Relaxed point defects in KAgLa2Te4 (P2/m)

Each is one defect in a periodic cell, named by the atoms that it adds and removes. Nearby atoms may have rearranged, and its site needn't be the most stable one. Unless it was free, the lattice is the bulk crystal's, which may come from another functional.

One interstitial La atom (Ag8K8La17Te32, charge +3), loosely relaxed in r2SCAN+rVV10:
65
Lattice="8.0443 -9.3041 -0.0601 8.0443 9.3041 -0.0601 -2.7944 0 15.3464" pbc="T T T"
Ag 9.009 -4.65 0.926
Ag 9.262 0.005 0.924
Ag 9.338 4.652 0.91
Ag 1.223 0.002 0.985
Te 10.639 -2.412 1.74
Te 2.627 -2.308 1.738
Te 14.621 0.004 1.706
Te 10.672 2.311 1.683
Te 6.445 -4.647 1.789
Te 6.573 -0.001 1.769
Te 2.592 2.415 1.802
Te 6.582 4.652 1.838
La 11.988 0.035 3.526
La 8.019 2.274 3.543
La 8.018 7.03 3.543
La 7.883 -6.961 3.553
La 3.857 -4.647 3.606
La 7.89 -2.337 3.552
La 3.94 -0.035 3.591
La 3.923 4.653 3.936
Te 9.333 -0.042 5.313
Te 9.284 4.652 5.327
Te 5.26 -6.974 5.355
Te 9.241 -4.652 5.395
Te 5.267 -2.326 5.356
Te 1.285 0.045 5.374
Te 5.329 2.27 5.387
Te 5.329 7.036 5.385
K 6.588 -4.651 7.61
K 2.628 -2.318 7.641
K 10.673 -2.297 7.58
K 6.65 0.003 7.613
K 2.627 2.295 7.642
K 10.672 2.32 7.581
K 6.716 4.654 7.613
K -1.394 0 7.671
Te 7.97 -7.036 9.838
Te 7.97 -2.266 9.837
Te 12.012 -0.041 9.847
Te 4.061 4.653 9.828
Te 4.019 -4.651 9.895
Te 3.968 0.044 9.911
Te 8.039 2.331 9.867
Te 8.041 6.976 9.869
La 9.376 -4.652 11.287
La 9.36 0.039 11.633
La 9.445 4.653 11.617
La 5.285 -7.032 11.681
La 5.284 -2.271 11.685
La 1.315 -0.036 11.697
La 5.415 2.338 11.673
La 5.416 6.968 11.669
Te 6.721 -4.653 13.387
Te 10.711 -2.413 13.419
Te 6.857 4.655 13.434
Te 2.63 -2.311 13.544
Te -1.319 -0.003 13.519
Te 6.729 0.002 13.459
Te 10.676 2.31 13.482
Te 2.667 2.412 13.483
Ag 12.078 0.001 14.238
Ag 3.968 -4.652 14.314
Ag 4.039 -0.002 14.304
Ag 4.296 4.652 14.303
La 1.232 4.652 15.314

One interstitial La atom (Ag8K8La17Te32, charge +2, atomic moments summing to 0.5 μB), loosely relaxed in r2SCAN+rVV10:
65
Lattice="8.0443 -9.3041 -0.0601 8.0443 9.3041 -0.0601 -2.7944 0 15.3464" pbc="T T T"
La 4.026 4.653 -0.031
Ag 9.004 -4.651 0.925
Ag 9.251 0.009 0.928
Ag 9.342 4.655 0.926
Ag 1.208 -0.005 0.989
Te 10.613 -2.382 1.717
Te 2.631 -2.304 1.75
Te 14.606 -0.015 1.709
Te 10.671 2.31 1.69
Te 6.437 -4.649 1.784
Te 6.561 0.017 1.77
Te 2.568 2.384 1.776
Te 6.62 4.653 1.833
La 7.897 -6.965 3.537
La 7.897 -2.335 3.538
La 11.974 0.02 3.527
La 8.006 2.283 3.548
La 8.009 7.024 3.545
La 3.856 -4.649 3.611
La 3.929 -0.015 3.589
La 3.931 4.652 3.788
Te 9.325 -0.043 5.322
Te 9.283 4.653 5.346
Te 5.265 -6.977 5.353
Te 9.257 -4.651 5.358
Te 5.264 -2.323 5.353
Te 1.279 0.044 5.384
Te 5.317 2.286 5.377
Te 5.317 7.022 5.376
K 6.625 -4.651 7.611
K 2.628 -2.314 7.641
K 10.672 -2.325 7.581
K 6.651 0.001 7.612
K 2.628 2.326 7.641
K 10.672 2.314 7.581
K 6.68 4.653 7.613
K -1.394 0.001 7.672
Te 7.986 -7.021 9.849
Te 7.985 -2.283 9.848
Te 12.022 -0.043 9.84
Te 4.016 -4.651 9.879
Te 3.977 0.045 9.899
Te 8.039 2.324 9.871
Te 4.048 4.653 9.862
Te 8.039 6.98 9.869
La 9.374 -4.652 11.434
La 9.374 0.017 11.636
La 9.445 4.653 11.614
La 5.293 -7.023 11.679
La 5.293 -2.28 11.679
La 1.327 -0.02 11.699
La 5.403 2.338 11.684
La 5.407 6.968 11.684
Te 6.683 -4.652 13.392
Te 10.736 -2.383 13.446
Te 6.865 4.652 13.44
Te 2.629 -2.307 13.535
Te -1.305 0.016 13.515
Te 6.741 -0.013 13.455
Te 10.672 2.308 13.474
Te 2.69 2.383 13.507
Ag 12.093 0.008 14.234
Ag 3.961 -4.652 14.298
Ag 4.05 -0.008 14.298
Ag 4.298 4.652 14.302

Te in place of one K atom (Ag8K7La16Te33, charge +1), relaxed in r2SCAN+rVV10:
64
Lattice="8.0443 -9.3041 -0.0601 8.0443 9.3041 -0.0601 -2.7944 0 15.3464" pbc="T T T"
Ag 9.24 -4.666 0.918
Ag 9.356 -0.002 0.911
Ag 9.353 4.642 0.911
Ag 1.194 -0.004 0.978
Te 10.659 -2.367 1.715
Te 6.652 0.027 1.727
Te 14.608 0.018 1.741
Te 10.723 2.32 1.701
Te 6.65 4.609 1.726
Te 6.565 -4.683 1.802
Te 2.615 -2.3 1.778
Te 2.568 2.317 1.782
La 7.943 -2.295 3.457
La 4.033 0.03 3.498
La 11.944 -0.025 3.545
La 4.032 4.603 3.496
La 7.938 6.932 3.457
La 7.922 -6.986 3.56
La 3.899 -4.642 3.606
La 8.042 2.32 3.554
Te 5.317 -2.308 5.319
Te 5.31 2.319 5.291
Te 5.312 6.944 5.319
Te 5.247 -6.987 5.354
Te 9.454 -4.613 5.364
Te 1.406 -0.056 5.419
Te 9.3 -0.058 5.35
Te 9.297 4.699 5.351
Te 1.212 2.317 7.102
K 6.578 -4.615 7.617
K 10.715 -2.325 7.649
K 14.621 -0.051 7.556
K 6.586 0.044 7.632
K 10.639 2.322 7.607
K 6.586 4.596 7.63
K 2.672 -2.339 7.708
Te 12.031 0.005 9.848
Te 8.053 -6.982 9.896
Te 3.988 -4.669 9.907
Te 8.005 -2.329 9.877
Te 3.975 -0.003 9.909
Te 8.005 2.322 9.899
Te 3.976 4.646 9.908
Te 8.006 6.972 9.877
La 9.38 -0.005 11.642
La 9.381 4.647 11.642
La 5.278 -6.984 11.733
La 9.435 -4.609 11.658
La 5.325 -2.33 11.716
La 1.39 -0.052 11.721
La 5.292 2.322 11.685
La 5.325 6.972 11.716
Te 6.75 -4.681 13.438
Te 6.741 0.001 13.45
Te 10.682 -2.312 13.517
Te -1.295 0.017 13.499
Te 10.674 2.32 13.502
Te 6.743 4.641 13.451
Te 2.64 -2.352 13.577
Te 2.609 2.322 13.555
Ag 4.044 0 14.231
Ag 12.106 0.008 14.243
Ag 4.046 4.646 14.229
Ag 4.063 -4.672 14.303

Te in place of one K atom (Ag8K7La16Te33, charge +3), relaxed in r2SCAN+rVV10:
64
Lattice="8.0443 -9.3041 -0.0601 8.0443 9.3041 -0.0601 -2.7944 0 15.3464" pbc="T T T"
Ag 9.258 -4.665 0.906
Ag 9.236 -0.008 0.9
Ag 9.233 4.667 0.902
Ag 1.211 0.021 0.97
Te 10.617 -2.339 1.721
Te 14.628 -0.019 1.737
Te 2.628 2.33 1.745
Te 10.604 2.33 1.698
Te 6.587 -4.628 1.796
Te 2.571 -2.306 1.781
Te 6.559 0.029 1.827
Te 6.56 4.635 1.83
La 7.954 -6.978 3.492
La 7.937 -2.278 3.526
La 11.954 0.005 3.528
La 7.937 6.942 3.537
La 3.91 -4.651 3.586
La 3.889 -0.006 3.583
La 8.024 2.331 3.558
La 3.895 4.664 3.585
Te 5.296 -6.974 5.318
Te 5.282 -2.315 5.335
Te 9.299 -0.006 5.336
Te 9.302 4.662 5.339
Te 5.28 6.973 5.34
Te 9.424 -4.873 5.593
Te 1.372 0.214 5.642
Te 5.03 2.328 5.605
K 14.636 -0.019 7.536
K 6.591 -4.623 7.596
K 2.624 -2.363 7.64
K 10.667 -2.277 7.58
K 6.698 -0.021 7.623
Te 2.624 2.334 7.644
K 10.669 2.328 7.58
K 6.701 4.68 7.623
Te 8.261 -6.975 9.618
Te 3.873 0.215 9.638
Te 3.865 4.429 9.622
Te 12.037 -0.004 9.825
Te 3.991 -4.64 9.882
Te 8.011 -2.33 9.885
Te 7.996 2.33 9.904
Te 8.007 6.992 9.884
La 9.4 -4.639 11.64
La 9.385 0.005 11.636
La 9.385 4.656 11.634
La 5.266 -6.971 11.664
La 5.354 -2.364 11.688
La 1.359 -0.005 11.701
La 5.337 2.328 11.729
La 5.355 7.028 11.698
Te 6.732 -4.67 13.393
Te 10.721 -2.339 13.442
Te 6.707 -0.019 13.425
Te 6.707 4.674 13.425
Te 2.677 -2.306 13.503
Te -1.31 0.03 13.457
Te 2.621 2.332 13.538
Te 10.732 2.331 13.463
Ag 4.057 -4.636 14.321
Ag 4.036 0.023 14.316
Ag 12.102 -0.004 14.264
Ag 4.036 4.641 14.317

Te in place of one K atom (Ag8K7La16Te33, charge -1), loosely relaxed in r2SCAN+rVV10:
64
Lattice="8.0443 -9.3041 -0.0601 8.0443 9.3041 -0.0601 -2.7944 0 15.3464" pbc="T T T"
Ag 9.276 -4.654 0.947
Ag 1.267 -0.026 0.905
Ag 9.301 4.633 0.928
Ag 9.334 -0.002 0.95
Te 2.671 -2.344 1.711
Te 10.724 -2.34 1.658
Te 6.633 -0.003 1.737
Te 14.673 0.019 1.726
Te 2.635 2.305 1.717
Te 10.723 2.328 1.691
Te 6.588 -4.666 1.778
Te 6.604 4.61 1.752
La 8.034 -2.338 3.49
La 3.984 -0.007 3.536
La 11.995 -0.016 3.495
La 8.017 2.312 3.516
La 8.017 6.948 3.464
La 8.035 -6.972 3.557
La 3.937 -4.647 3.594
La 3.923 4.596 3.559
Te 5.306 -6.992 5.331
Te 9.362 -4.632 5.274
Te 5.347 -2.331 5.331
Te 1.346 -0.079 5.288
Te 9.373 -0.016 5.327
Te 5.323 2.294 5.293
Te 9.33 4.659 5.343
Te 5.305 6.915 5.274
K 14.442 -0.168 7.488
K 6.748 -4.677 7.565
K 10.677 -2.406 7.596
K 6.706 0.027 7.572
K 10.683 2.344 7.589
K 6.559 4.563 7.598
K 2.659 -2.229 7.654
Te 1.105 1.52 8.083
Te 7.952 6.924 9.812
Te 3.993 -4.629 9.888
Te 8.052 -2.277 9.922
Te 4.233 -0.015 9.891
Te 11.995 0.028 9.875
Te 8.04 2.342 9.884
Te 3.979 4.703 9.961
Te 7.83 -6.584 10.183
La 1.387 0.144 11.238
La 9.386 4.707 11.62
La 5.337 -2.31 11.739
La 9.369 0.042 11.692
La 5.331 2.362 11.692
La 5.363 7.022 11.743
La 5.171 -6.954 11.829
La 9.494 -4.466 11.809
Te 2.57 -2.212 13.416
Te -1.204 0.063 13.42
Te 6.707 -4.655 13.48
Te 6.739 0.036 13.476
Te 2.619 2.325 13.465
Te 6.761 4.67 13.455
Te 10.773 -2.212 13.602
Te 10.599 2.384 13.581
Ag 4.033 0.033 14.243
Ag 3.969 -4.521 14.287
Ag 12.207 0.124 14.253
Ag 4.058 4.633 14.28

Te in place of one K atom (Ag8K7La16Te33, charge -3), relaxed in r2SCAN+rVV10:
64
Lattice="8.0443 -9.3041 -0.0601 8.0443 9.3041 -0.0601 -2.7944 0 15.3464" pbc="T T T"
Ag 1.243 0.002 0.89
Ag 9.277 4.625 0.936
Ag 9.287 -4.612 1.026
Ag 9.342 -0.001 0.988
Te 2.676 -2.353 1.67
Te 10.742 -2.321 1.734
Te 14.608 0.029 1.666
Te 2.657 2.342 1.717
Te 10.721 2.338 1.722
Te 6.558 4.572 1.715
Te 6.575 -4.617 1.779
Te 6.634 -0.013 1.758
La 7.988 6.949 3.395
La 8.023 -6.981 3.495
La 8.031 -2.333 3.523
La 3.921 0.002 3.53
La 12.025 0.008 3.542
La 8.002 2.322 3.512
La 3.928 -4.618 3.588
La 3.935 4.62 3.623
Te 1.246 -0.081 5.074
Te 5.319 -6.946 5.342
Te 9.342 -4.653 5.306
Te 5.324 -2.298 5.328
Te 9.374 0.001 5.348
Te 5.327 2.304 5.289
Te 9.313 4.666 5.332
Te 5.343 6.974 5.339
K 6.695 -9.226 7.627
K 6.688 -4.575 7.575
K 10.705 -2.405 7.62
K 2.639 -2.197 7.645
K 6.705 0.056 7.564
K 10.699 2.372 7.61
K 6.536 4.572 7.629
Te 1.852 1.091 8.181
Te 11.996 0.029 9.835
Te 7.901 6.891 9.827
Te 3.945 -4.601 9.896
Te 8.035 -2.277 9.889
Te 8.042 2.356 9.88
Te 4.466 -0.059 10.02
Te 3.955 4.655 9.97
Te 7.655 -6.577 10.059
La 1.419 0.207 11.087
La 9.377 4.713 11.646
La 9.34 -4.595 11.698
La 9.365 0.031 11.664
La 5.34 2.344 11.737
La 5.297 7.005 11.709
La 5.214 -6.941 11.844
La 5.34 -2.356 11.817
Te 2.545 -2.201 13.43
Te -1.246 0.011 13.417
Te 10.671 -2.266 13.532
Te 6.771 0.024 13.545
Te 2.587 2.295 13.451
Te 6.722 4.701 13.472
Te 6.702 -4.66 13.599
Te 10.545 2.379 13.582
Ag 4.038 0.029 14.243
Ag 12.134 0.075 14.176
Ag 3.985 4.629 14.217
Ag 3.923 -4.525 14.253

Te in place of one K atom (Ag8K7La16Te33, charge +2, atomic moments summing to 0.6 μB), relaxed in r2SCAN+rVV10:
64
Lattice="8.0443 -9.3041 -0.0601 8.0443 9.3041 -0.0601 -2.7944 0 15.3464" pbc="T T T"
Ag 9.268 -4.659 0.94
Ag 9.295 -0.009 0.886
Ag 9.291 4.651 0.882
Ag 1.22 0.001 0.998
Te 10.659 -2.343 1.725
Te 2.64 2.325 1.737
Te 10.688 2.324 1.662
Te 6.606 -4.647 1.819
Te 2.613 -2.316 1.779
Te 6.619 -0.033 1.78
Te 14.646 -0.01 1.762
Te 6.619 4.685 1.783
La 7.995 -6.986 3.521
La 7.976 -2.301 3.537
La 11.972 0.002 3.54
La 8.027 2.324 3.496
La 7.983 6.959 3.546
La 3.928 -4.658 3.595
La 3.969 0.002 3.554
La 3.978 4.643 3.559
Te 5.319 -6.978 5.337
Te 5.316 -2.33 5.339
Te 9.316 -0.005 5.331
Te 5.318 2.321 5.326
Te 9.318 4.652 5.328
Te 5.315 6.979 5.345
Te 9.501 -4.882 5.583
Te 1.448 0.213 5.625
K 6.647 -9.289 7.624
K 6.642 -4.657 7.626
K 2.624 -2.374 7.637
K 10.67 -2.266 7.585
K 6.648 0.01 7.598
Te 2.626 2.34 7.642
K 10.668 2.328 7.581
K 6.648 4.643 7.597
Te 3.788 4.427 9.64
Te 3.802 0.22 9.656
Te 12.023 0.008 9.835
Te 7.972 -6.966 9.897
Te 3.973 -4.641 9.89
Te 7.978 -2.314 9.882
Te 7.972 2.333 9.885
Te 7.976 6.986 9.877
La 9.367 0.013 11.627
La 9.364 4.657 11.624
La 5.264 -6.963 11.728
La 9.316 -4.648 11.671
La 5.307 -2.335 11.675
La 1.276 0.02 11.721
La 5.295 2.335 11.703
La 5.316 7.014 11.686
Te 6.669 -4.604 13.441
Te 10.683 -2.33 13.442
Te 6.689 -0.001 13.403
Te 6.688 4.666 13.398
Te 2.629 -2.3 13.499
Te -1.368 -0.019 13.503
Te 2.608 2.335 13.547
Te 10.647 2.336 13.5
Ag 3.993 -4.633 14.332
Ag 4.025 0.013 14.281
Ag 12.047 0.009 14.281
Ag 4.027 4.656 14.286

Te in place of one K atom (Ag8K7La16Te33, charge -2, atomic moments summing to 0.6 μB), loosely relaxed in r2SCAN+rVV10:
64
Lattice="8.0443 -9.3041 -0.0601 8.0443 9.3041 -0.0601 -2.7944 0 15.3464" pbc="T T T"
Ag 1.244 0.004 0.902
Ag 9.277 4.637 0.921
Ag 9.282 -4.617 0.984
Ag 9.325 0.003 0.953
Te 2.658 -2.339 1.688
Te 10.727 -2.319 1.706
Te 14.627 0.02 1.675
Te 2.651 2.342 1.713
Te 10.71 2.337 1.702
Te 6.567 4.599 1.734
Te 6.577 -4.626 1.77
Te 6.622 -0.003 1.75
La 7.994 6.966 3.43
La 8.022 -6.975 3.493
La 8.023 -2.329 3.507
La 3.931 0.014 3.531
La 12.015 0.009 3.525
La 7.998 2.321 3.506
La 3.925 -4.627 3.581
La 3.93 4.63 3.615
Te 1.272 -0.042 5.17
Te 5.322 -6.951 5.332
Te 9.331 -4.661 5.304
Te 5.313 -2.291 5.312
Te 9.37 -0.001 5.327
Te 5.318 2.307 5.295
Te 9.319 4.666 5.324
Te 5.338 6.987 5.333
K 6.647 -4.549 7.564
K 10.699 -2.395 7.599
K 6.723 0.047 7.555
K 10.7 2.361 7.594
K 6.572 4.598 7.611
K 2.618 -2.153 7.654
K -1.281 0.086 7.672
Te 1.968 1.352 8.495
Te 12.001 0.015 9.826
Te 7.938 6.935 9.839
Te 3.935 -4.607 9.901
Te 8.026 -2.298 9.891
Te 8.029 2.349 9.874
Te 3.996 4.707 9.948
Te 7.613 -6.652 9.988
Te 4.41 -0.162 9.962
La 1.403 0.166 11.285
La 9.368 -4.616 11.637
La 9.368 0.016 11.647
La 9.366 4.702 11.638
La 5.308 2.34 11.674
La 5.312 7.01 11.717
La 5.185 -6.971 11.819
La 5.341 -2.39 11.833
Te -1.26 0.021 13.436
Te 6.706 4.657 13.447
Te 6.728 -4.715 13.545
Te 10.661 -2.289 13.503
Te 2.559 -2.244 13.472
Te 6.741 0.037 13.491
Te 2.593 2.313 13.468
Te 10.548 2.361 13.569
Ag 4.021 0.024 14.241
Ag 12.113 0.053 14.19
Ag 3.995 4.642 14.24
Ag 3.958 -4.578 14.266

Te in place of one Ag atom (Ag7K8La16Te33, charge +3), loosely relaxed in r2SCAN+rVV10:
64
Lattice="8.0443 -9.3041 -0.0601 8.0443 9.3041 -0.0601 -2.7944 0 15.3464" pbc="T T T"
Te 1.289 -0.013 0.808
Ag 9.229 -4.607 0.905
Ag 9.241 -0.003 0.93
Ag 9.223 4.595 0.904
Te 2.717 -2.396 1.663
Te 10.682 -2.33 1.681
Te 14.619 0.002 1.675
Te 10.686 2.323 1.676
Te 2.719 2.389 1.661
Te 6.559 -4.692 1.784
Te 6.541 -0.003 1.776
Te 6.555 4.692 1.784
La 7.967 -2.331 3.487
La 11.845 -0.005 3.549
La 7.967 2.329 3.484
La 8.001 -6.909 3.59
La 7.997 6.906 3.595
La 3.975 -4.753 3.659
La 4.036 0.001 3.701
La 3.971 4.74 3.663
Te 9.338 -4.638 5.34
Te 1.285 -0.001 5.328
Te 9.289 -0.002 5.335
Te 9.342 4.634 5.337
Te 5.322 -7.044 5.351
Te 5.299 -2.368 5.358
Te 5.303 2.361 5.361
Te 5.318 7.034 5.353
K 6.657 -4.67 7.649
K 10.658 -2.318 7.617
K 6.673 -0.003 7.643
K 10.659 2.316 7.616
K 6.66 4.665 7.649
K 2.603 -2.297 7.653
K -1.363 -0.003 7.722
K 2.603 2.296 7.653
Te 12.033 0.001 9.84
Te 7.984 -7.012 9.924
Te 3.938 -4.58 9.861
Te 8 -2.347 9.897
Te 4.044 0 9.871
Te 8.001 2.342 9.896
Te 3.938 4.579 9.861
Te 7.984 7.01 9.925
La 5.222 -6.868 11.614
La 9.357 -0.003 11.636
La 5.221 6.867 11.614
La 9.356 -4.679 11.664
La 1.479 -0.001 11.653
La 9.356 4.677 11.663
La 5.343 -2.317 11.751
La 5.344 2.315 11.751
Te -1.356 -0.002 13.326
Te 6.704 -4.7 13.459
Te 10.654 -2.342 13.491
Te 6.751 -0.002 13.479
Te 10.653 2.339 13.49
Te 6.704 4.698 13.459
Te 2.619 -2.311 13.564
Te 2.62 2.307 13.563
Ag 12 0 14.17
Ag 4.01 -4.642 14.283
Ag 4.057 -0.002 14.287
Ag 4.01 4.64 14.284

Te in place of one Ag atom (Ag7K8La16Te33, charge +1), loosely relaxed in r2SCAN+rVV10:
64
Lattice="8.0443 -9.3041 -0.0601 8.0443 9.3041 -0.0601 -2.7944 0 15.3464" pbc="T T T"
Ag 9.228 -4.549 0.854
Ag 9.199 -0.003 0.921
Ag 9.226 4.536 0.853
Te 1.346 -0.025 1.485
Te 2.804 -2.543 1.648
Te 14.563 0.008 1.574
Te 10.68 -2.294 1.699
Te 10.687 2.286 1.695
Te 2.784 2.515 1.657
Te 6.6 -4.754 1.811
Te 6.508 -0.004 1.791
Te 6.599 4.755 1.805
La 7.957 -2.337 3.481
La 7.957 2.333 3.473
La 8.057 -6.994 3.604
La 11.894 -0.007 3.566
La 3.985 4.742 3.649
La 8.063 6.989 3.604
La 3.989 -4.753 3.654
La 3.909 -0.003 3.679
Te 9.336 -4.642 5.327
Te 5.296 -2.345 5.348
Te 9.289 0 5.323
Te 5.299 2.339 5.345
Te 9.337 4.634 5.326
Te 5.346 -7.049 5.373
Te 5.351 7.036 5.365
Te 1.281 -0.003 5.534
K 6.655 -4.645 7.633
K 10.649 -2.327 7.6
K 6.642 -0.001 7.637
K 10.648 2.326 7.602
K 6.656 4.642 7.632
K 2.643 -2.344 7.681
K 2.644 2.342 7.679
K -1.403 -0.003 7.766
Te 8.013 -6.95 9.842
Te 11.956 0.001 9.786
Te 8.011 6.947 9.84
Te 3.969 -4.632 9.861
Te 7.977 -2.327 9.874
Te 3.988 0.002 9.881
Te 7.977 2.327 9.875
Te 3.97 4.634 9.86
La 5.295 -6.973 11.643
La 9.367 -4.656 11.63
La 9.34 0 11.633
La 9.368 4.657 11.629
La 5.296 6.976 11.645
La 5.298 -2.323 11.723
La 1.316 -0.004 11.659
La 5.298 2.323 11.724
Te -1.359 0.003 13.31
Te 6.707 -4.669 13.418
Te 6.709 4.669 13.415
Te 2.604 -2.326 13.54
Te 10.644 -2.34 13.454
Te 6.708 -0.002 13.462
Te 2.603 2.325 13.539
Te 10.643 2.342 13.452
Ag 12.048 0.003 14
Ag 4.017 -4.647 14.283
Ag 4.009 0 14.287
Ag 4.017 4.648 14.278

Te in place of one Ag atom (Ag7K8La16Te33, charge +2, atomic moments summing to 0.6 μB), loosely relaxed in r2SCAN+rVV10:
64
Lattice="8.0443 -9.3041 -0.0601 8.0443 9.3041 -0.0601 -2.7944 0 15.3464" pbc="T T T"
Ag 9.205 4.5 0.849
Ag 9.205 -4.528 0.858
Ag 9.223 -0.004 0.924
Te 1.388 -0.031 1.265
Te 2.771 -2.55 1.632
Te 14.626 0.002 1.598
Te 2.748 2.519 1.645
Te 10.691 -2.3 1.698
Te 10.701 2.288 1.697
Te 6.571 -4.703 1.8
Te 6.53 -0.004 1.776
Te 6.575 4.699 1.792
La 7.967 -2.32 3.489
La 7.969 2.311 3.485
La 8.031 -6.933 3.578
La 11.889 -0.009 3.57
La 8.035 6.922 3.579
La 3.99 -4.76 3.669
La 3.974 -0.004 3.652
La 3.981 4.743 3.66
Te 9.336 -4.634 5.335
Te 9.302 -0.005 5.341
Te 5.296 2.333 5.343
Te 9.337 4.624 5.335
Te 5.352 -7.049 5.369
Te 5.292 -2.342 5.35
Te 1.28 -0.006 5.392
Te 5.354 7.028 5.357
K 6.657 -4.646 7.649
K 10.662 -2.319 7.617
K 6.648 0.001 7.645
K 10.658 2.317 7.62
K 6.654 4.643 7.646
K 2.613 -2.317 7.667
K -1.38 -0.005 7.744
K 2.615 2.315 7.663
Te 12 0.006 9.827
Te 7.991 -6.982 9.888
Te 3.955 -4.61 9.862
Te 7.986 -2.329 9.883
Te 3.991 0.001 9.875
Te 7.984 2.335 9.884
Te 3.954 4.613 9.863
Te 7.988 6.985 9.889
La 5.259 -6.92 11.649
La 9.363 -4.66 11.635
La 9.34 0.002 11.629
La 9.365 4.666 11.633
La 5.256 6.931 11.649
La 5.311 -2.311 11.724
La 1.379 0.003 11.677
La 5.307 2.316 11.723
Te 6.707 -4.663 13.43
Te -1.367 0.005 13.372
Te 6.706 4.673 13.425
Te 10.637 -2.346 13.477
Te 6.721 0.006 13.467
Te 10.637 2.352 13.475
Te 2.609 -2.319 13.55
Te 2.607 2.322 13.551
Ag 11.996 0.005 14.046
Ag 4.019 -4.639 14.288
Ag 4.027 0.002 14.281
Ag 4.017 4.644 14.279

Te in place of one La atom (Ag8K8La15Te33, charge +1), relaxed in r2SCAN+rVV10:
64
Lattice="8.0443 -9.3041 -0.0601 8.0443 9.3041 -0.0601 -2.7944 0 15.3464" pbc="T T T"
Ag 9.285 -4.549 0.832
Ag 1.24 -0.127 0.898
Ag 9.26 0.002 0.915
Ag 9.255 4.621 0.914
Te 2.638 -2.366 1.742
Te 10.687 -2.313 1.677
Te 10.67 2.313 1.693
Te 6.563 -0.02 1.761
Te 14.695 0.161 1.805
Te 6.562 4.64 1.763
Te 6.656 -4.84 1.866
Te 2.328 2.314 1.882
La 7.974 -2.333 3.494
La 11.936 -0.022 3.519
La 7.979 2.312 3.505
La 7.967 6.961 3.49
Te 7.93 -6.992 3.596
La 3.897 -4.656 3.577
La 3.923 -0.01 3.558
La 3.923 4.638 3.56
Te 5.38 -6.992 5.292
Te 9.247 -4.768 5.258
Te 5.277 -2.323 5.328
Te 9.312 -0.027 5.338
Te 1.202 0.092 5.316
Te 5.287 2.315 5.319
Te 9.312 4.657 5.334
Te 5.277 6.955 5.33
K 6.647 -4.649 7.633
K 10.663 -2.355 7.59
K 2.619 -2.312 7.646
K 6.649 -0.003 7.62
K 10.674 2.318 7.595
K 6.648 4.643 7.621
K 6.648 9.287 7.636
K 2.635 2.319 7.654
Te 12.029 -0.013 9.822
Te 8.025 -6.984 9.887
Te 3.985 -4.65 9.881
Te 8.016 -2.33 9.884
Te 3.995 -0.009 9.886
Te 8.009 2.321 9.888
Te 3.993 4.647 9.887
Te 8.02 6.971 9.884
La 5.321 -6.983 11.698
La 9.406 -4.651 11.652
La 5.325 -2.332 11.723
La 1.363 -0.013 11.713
La 9.394 -0.006 11.657
La 5.318 2.319 11.732
La 9.394 4.646 11.659
La 5.325 6.971 11.722
Te 6.744 -4.669 13.414
Te 6.74 -0.01 13.449
Te 6.74 4.646 13.449
Te 10.694 -2.308 13.53
Te -1.301 0.005 13.478
Te 10.682 2.32 13.487
Te 2.651 -2.356 13.588
Te 2.62 2.32 13.565
Ag 4.065 -4.68 14.338
Ag 4.045 -0.003 14.266
Ag 12.107 0.02 14.275
Ag 4.045 4.646 14.269

Te in place of one La atom (Ag8K8La15Te33, charge -1), loosely relaxed in r2SCAN+rVV10:
64
Lattice="8.0443 -9.3041 -0.0601 8.0443 9.3041 -0.0601 -2.7944 0 15.3464" pbc="T T T"
Ag 9.426 -0.007 0.923
Ag 9.365 -4.758 0.974
Ag 1.144 -0.002 0.982
Ag 9.362 4.756 0.971
Te 10.81 -2.371 1.615
Te 10.809 2.361 1.609
Te 6.774 -0.005 1.657
Te 14.567 -0.004 1.702
Te 6.628 -4.681 1.766
Te 6.623 4.672 1.766
Te 2.66 -2.192 1.892
Te 2.664 2.188 1.895
La 8.075 -2.294 3.344
La 8.076 2.286 3.337
La 3.909 -4.606 3.513
La 11.993 -0.003 3.535
La 3.91 4.601 3.515
La 7.981 -7.043 3.571
La 7.979 7.032 3.569
Te 4.077 0.008 4.042
Te 9.3 -4.627 5.313
Te 5.352 -2.241 5.29
Te 9.325 -0.003 5.305
Te 5.367 2.243 5.291
Te 9.293 4.615 5.31
Te 5.198 -6.894 5.357
Te 5.194 6.887 5.356
Te 0.724 -0.01 5.614
K 2.581 -2.246 7.529
K 2.584 2.231 7.525
K 6.648 -4.661 7.603
K 10.622 -2.344 7.566
K 6.686 -0.004 7.62
K 10.624 2.334 7.563
K 6.647 4.66 7.606
K 14.402 -0.002 7.656
Te 7.977 -6.991 9.878
Te 3.964 -4.64 9.858
Te 7.985 -2.345 9.872
Te 3.981 -0.003 9.867
Te 11.937 -0.004 9.879
Te 7.989 2.336 9.87
Te 3.962 4.628 9.86
Te 7.976 6.981 9.88
La 9.37 -4.671 11.638
La 9.371 4.663 11.639
La 5.296 -6.978 11.725
La 5.302 -2.335 11.708
La 1.331 -0.005 11.7
La 9.341 -0.007 11.66
La 5.302 2.326 11.709
La 5.295 6.969 11.725
Te 6.726 -0.004 13.4
Te 6.719 -4.667 13.456
Te 2.62 -2.333 13.518
Te 10.652 -2.335 13.463
Te -1.327 -0.005 13.498
Te 2.622 2.324 13.516
Te 10.651 2.326 13.462
Te 6.721 4.654 13.455
Ag 4.046 -0.004 14.229
Ag 12.066 -0.004 14.241
Ag 4.023 -4.657 14.298
Ag 4.026 4.651 14.3
